Relaxed surfaces of TaPd5 (Cmmm)

Miller indices refer to the conventional cell with roughly a = 4.0 Å, b = 11.7 Å, c = 4.0 Å. A slab's termination, or an adsorbate's site, needn't be the most stable one. Unless it was free, the lattice is the bulk crystal's, which may come from another functional.

A (010) slab with OH added as an adsorbate (HOPd40Ta8), relaxed in RPBE with the first 24 atoms held:
50
Lattice="0 8.0463 0 -8.027 -4.0232 0 0 0 24.6749" pbc="T T F"
Pd -4.014 -2.012 6.267
Pd -6.02 0 6.269
Pd -2.007 0 6.269
Pd -4.014 2.012 6.267
Pd 0 2.012 6.267
Pd -6.02 4.023 6.269
Pd -2.007 4.023 6.269
Pd 0 6.035 6.267
Pd -6.02 -2.012 8.136
Ta -4.014 0 8.113
Ta 0 0 8.113
Pd -6.02 2.012 8.136
Pd -2.007 2.012 8.136
Ta -4.014 4.023 8.113
Ta 0 4.023 8.113
Pd -2.007 6.035 8.136
Pd -6.02 0 10.013
Pd -2.007 0 10.013
Pd -6.02 4.023 10.013
Pd -2.007 4.023 10.013
Pd -4.014 -2.012 10.062
Pd -4.014 2.012 10.062
Pd 0 2.012 10.062
Pd 0 6.035 10.062
Pd -6.019 -2.012 12.098
Pd -6.033 2.012 12.131
Pd -1.994 2.012 12.131
Pd -2.008 6.035 12.098
Pd -4.014 0.022 12.157
Pd 0 0 12.163
Pd -4.014 4.001 12.157
Pd 0 4.023 12.163
Pd -4.014 -2.012 13.968
Pd -7.978 -2.012 14.05
Ta -6.026 0.012 14.061
Ta -2.001 0.012 14.061
Pd -4.014 2.012 14.073
Ta -6.026 4.011 14.061
Ta -2.001 4.011 14.061
Pd -0.049 6.035 14.05
Pd -6.015 -2.012 15.926
Pd -4.014 0.01 15.921
Pd 0 0 15.909
Pd -6.044 2.012 15.905
Pd -1.983 2.012 15.905
Pd -4.014 4.013 15.921
Pd 0 4.023 15.909
Pd -2.012 6.035 15.926
O -4.014 -2.012 17.273
H -4.014 -2.012 18.247

A (010) slab with OH added as an adsorbate (HOPd40Ta8), relaxed in RPBE with the first 24 atoms held:
50
Lattice="0 8.0463 0 -8.027 -4.0232 0 0 0 24.6749" pbc="T T F"
Pd -4.014 -2.012 6.267
Pd -6.02 0 6.269
Pd -2.007 0 6.269
Pd -4.014 2.012 6.267
Pd 0 2.012 6.267
Pd -6.02 4.023 6.269
Pd -2.007 4.023 6.269
Pd 0 6.035 6.267
Pd -6.02 -2.012 8.136
Ta -4.014 0 8.113
Ta 0 0 8.113
Pd -6.02 2.012 8.136
Pd -2.007 2.012 8.136
Ta -4.014 4.023 8.113
Ta 0 4.023 8.113
Pd -2.007 6.035 8.136
Pd -6.02 0 10.013
Pd -2.007 0 10.013
Pd -6.02 4.023 10.013
Pd -2.007 4.023 10.013
Pd -4.014 -2.012 10.062
Pd -4.014 2.012 10.062
Pd 0 2.012 10.062
Pd 0 6.035 10.062
Pd -6.02 -2.012 12.116
Pd -6.02 2.011 12.116
Pd -2.007 2.007 12.102
Pd -2.007 6.038 12.102
Pd -4.017 0 12.151
Pd -8.024 4.023 12.151
Pd -4.005 4.023 12.161
Pd -0.009 4.023 12.161
Ta -2.007 0 13.99
Pd -4.008 2.009 14.034
Pd -0.005 2.009 14.034
Pd -4.008 6.036 14.034
Pd -0.005 6.036 14.034
Ta -6.004 0 14.084
Ta -6.036 4.023 14.084
Ta -2.007 4.022 14.126
Pd -6.02 -2.012 15.91
Pd -7.998 -0.001 15.917
Pd -4.007 0 15.898
Pd -0.007 0 15.898
Pd -6.02 2.011 15.91
Pd -2.007 2.013 15.91
Pd -4.042 4.023 15.917
Pd -2.007 6.032 15.909
O -2.007 -0.002 17.355
H -2.007 -0.003 18.327

A (010) slab with OH added as an adsorbate (HOPd40Ta8), relaxed in RPBE with the first 24 atoms held:
50
Lattice="0 8.0463 0 -8.027 -4.0232 0 0 0 24.6749" pbc="T T F"
Pd -4.014 -2.012 6.267
Pd -6.02 0 6.269
Pd -2.007 0 6.269
Pd -4.014 2.012 6.267
Pd 0 2.012 6.267
Pd -6.02 4.023 6.269
Pd -2.007 4.023 6.269
Pd 0 6.035 6.267
Pd -6.02 -2.012 8.136
Ta -4.014 0 8.113
Ta 0 0 8.113
Pd -6.02 2.012 8.136
Pd -2.007 2.012 8.136
Ta -4.014 4.023 8.113
Ta 0 4.023 8.113
Pd -2.007 6.035 8.136
Pd -6.02 0 10.013
Pd -2.007 0 10.013
Pd -6.02 4.023 10.013
Pd -2.007 4.023 10.013
Pd -4.014 -2.012 10.062
Pd -4.014 2.012 10.062
Pd 0 2.012 10.062
Pd 0 6.035 10.062
Pd -6.023 -2.009 12.108
Pd 0 0.006 12.136
Pd -6.016 2.006 12.117
Pd -2.004 2.014 12.108
Pd -2.011 6.029 12.117
Pd -4.007 -0.002 12.158
Pd -4.02 4.021 12.158
Pd 0 4.038 12.186
Pd -4.033 -2.013 14.036
Pd -3.994 2.01 14.036
Pd 0 1.995 14.02
Pd 0 6.1 14.042
Ta -6.002 -0.007 14.067
Ta -1.999 -0.016 14.062
Ta -6.028 4.007 14.062
Ta -2.025 4.016 14.067
Pd -6.02 -2.041 15.919
Pd -4.012 -0.014 15.907
Pd -6.005 1.989 15.9
Pd -2.007 1.982 15.919
Pd -4.015 4.009 15.907
Pd 0 4.047 15.867
Pd -2.022 6.012 15.9
Pd 0 8.02 15.965
O 0 1.081 17.733
H 0 2.056 17.68

A (010) slab with H2O added as an adsorbate (H2OPd40Ta8), relaxed in RPBE with the first 24 atoms held:
51
Lattice="0 8.0463 0 -8.027 -4.0232 0 0 0 24.6749" pbc="T T F"
Pd -4.014 -2.012 6.267
Pd -6.02 0 6.269
Pd -2.007 0 6.269
Pd -4.014 2.012 6.267
Pd 0 2.012 6.267
Pd -6.02 4.023 6.269
Pd -2.007 4.023 6.269
Pd 0 6.035 6.267
Pd -6.02 -2.012 8.136
Ta -4.014 0 8.113
Ta 0 0 8.113
Pd -6.02 2.012 8.136
Pd -2.007 2.012 8.136
Ta -4.014 4.023 8.113
Ta 0 4.023 8.113
Pd -2.007 6.035 8.136
Pd -6.02 0 10.013
Pd -2.007 0 10.013
Pd -6.02 4.023 10.013
Pd -2.007 4.023 10.013
Pd -4.014 -2.012 10.062
Pd -4.014 2.012 10.062
Pd 0 2.012 10.062
Pd 0 6.035 10.062
Pd -6.023 -2.012 12.116
Pd -6.017 2.011 12.117
Pd -2.007 2.011 12.106
Pd -2.007 6.035 12.113
Pd -4.012 0 12.163
Pd -0.001 -0.001 12.162
Pd -4.011 4.023 12.16
Pd -0.002 4.024 12.159
Pd -4 2.012 14.041
Pd -0.013 2.012 14.039
Pd -4.01 6.033 14.034
Pd -0.001 6.033 14.036
Ta -6.025 -0.001 14.055
Ta -2.004 0.012 14.07
Ta -6.018 4.024 14.055
Ta -2.005 4.01 14.07
Pd -6.023 -2.012 15.9
Pd -8.021 0.004 15.905
Pd -4.024 -0.006 15.9
Pd -6.016 2.011 15.903
Pd -2.003 2.009 15.945
Pd -8.018 4.019 15.901
Pd -4.02 4.029 15.903
Pd -2.007 6.038 15.905
H -3.3 1.715 18.526
O -2.358 1.908 18.678
H -1.98 1.051 18.94

A (010) slab with H2O added as an adsorbate (H2OPd40Ta8), relaxed in RPBE with the first 24 atoms held:
51
Lattice="0 8.0463 0 -8.027 -4.0232 0 0 0 24.6749" pbc="T T F"
Pd -4.014 -2.012 6.267
Pd -6.02 0 6.269
Pd -2.007 0 6.269
Pd -4.014 2.012 6.267
Pd 0 2.012 6.267
Pd -6.02 4.023 6.269
Pd -2.007 4.023 6.269
Pd 0 6.035 6.267
Pd -6.02 -2.012 8.136
Ta -4.014 0 8.113
Ta 0 0 8.113
Pd -6.02 2.012 8.136
Pd -2.007 2.012 8.136
Ta -4.014 4.023 8.113
Ta 0 4.023 8.113
Pd -2.007 6.035 8.136
Pd -6.02 0 10.013
Pd -2.007 0 10.013
Pd -6.02 4.023 10.013
Pd -2.007 4.023 10.013
Pd -4.014 -2.012 10.062
Pd -4.014 2.012 10.062
Pd 0 2.012 10.062
Pd 0 6.035 10.062
Pd -6.019 -2.012 12.107
Pd -6.02 2.012 12.114
Pd -2.004 2.012 12.115
Pd -2.01 6.035 12.116
Pd -8.025 0 12.161
Pd -4.015 0 12.161
Pd -8.025 4.023 12.161
Pd -4.015 4.023 12.161
Pd -8.014 -2.012 14.04
Pd -4.026 -2.012 14.041
Pd -8.025 2.012 14.037
Pd -4.015 2.012 14.035
Ta -6.022 -0.011 14.069
Ta -2.003 0.001 14.055
Ta -6.022 4.034 14.069
Ta -2.003 4.023 14.055
Pd -6.021 -2.012 15.943
Pd -4.007 0.005 15.901
Pd -6.02 2.012 15.906
Pd -2.004 2.012 15.899
Pd -4.007 4.018 15.901
Pd -0.006 4.027 15.904
Pd -2.01 6.035 15.902
Pd -0.006 8.042 15.904
O -5.742 -2.012 18.809
H -5.137 -1.25 18.802
H -5.137 5.274 18.802
